Relaxed surfaces of PbMgI4 (P2/m)

Miller indices refer to the conventional cell with roughly a = 7.3 Å, b = 4.4 Å, c = 7.8 Å, beta = 90.2°. A slab's termination, or an adsorbate's site, needn't be the most stable one. Unless it was free, the lattice is the bulk crystal's, which may come from another functional.

A (100) slab (8 I, 2 Mg and 2 Pb atoms), relaxed in r2SCAN+rVV10:
12
Lattice="4.3072 0 0 0 7.7518 0 0 0 24.974" pbc="T T F"
I 2.154 6.212 7.214
I 0 2.729 7.331
Pb 0 0.001 9.026
Mg 2.154 3.874 9.014
I 0 5.02 10.697
I 2.154 1.543 10.84
I 2.154 6.369 14.134
I 0 2.892 14.277
Pb 0 0.159 15.948
Mg 2.154 4.038 15.96
I 0 5.183 17.643
I 2.154 1.7 17.76

A (20-1) slab (20 I, 5 Mg and 5 Pb atoms), relaxed in r2SCAN+rVV10 with the first 18 atoms held:
30
Lattice="4.3072 0 0 0 16.831 0 0 0 33.0471" pbc="T T F"
I 0 0.48 12.278
Pb 0 14.133 12.685
I 0 10.956 13.092
I 2.154 3.715 13.582
Mg 2.154 0.836 14.278
I 2.154 14.787 14.974
I 0 7.547 15.465
Pb 0 4.369 15.872
I 0 1.192 16.278
I 2.154 10.782 16.769
Mg 2.154 7.903 17.465
I 2.154 5.023 18.161
I 0 14.613 18.651
Pb 0 11.436 19.058
I 0 8.259 19.465
I 2.154 1.018 19.955
Mg 2.154 14.969 20.651
I 2.154 12.09 21.347
I 2.154 6.861 7.158
I 0 10.138 9.091
Pb 0 7.085 9.355
I 2.154 13.399 10.401
Mg 2.154 10.527 11.136
I 2.154 7.738 11.787
I 0 4.843 21.819
Pb 0 1.678 22.233
I 0 15.321 22.652
Mg 2.154 4.997 23.973
I 2.154 2.227 24.583
I 0 5.99 25.509

A (101) slab (12 I, 3 Mg and 3 Pb atoms), relaxed in r2SCAN+rVV10 with the first 6 atoms held:
18
Lattice="4.3072 0 0 0 10.51 0 0 0 28.0409" pbc="T T F"
I 2.154 8.156 12.313
Pb 0 0 12.669
I 2.154 2.354 13.026
I 0 5.625 14.713
Mg 2.154 7.592 15.221
I 0 9.559 15.728
I 2.154 3.407 7.26
Pb 0 5.867 7.668
I 2.154 8.025 8.196
I 0 0.889 9.611
Mg 2.154 2.837 10.079
I 0 4.881 10.564
I 2.154 2.35 17.198
Pb 0 4.698 17.777
I 2.154 7.031 18.117
Mg 2.154 1.615 19.928
I 0 10.28 20.072
I 0 3.573 20.802
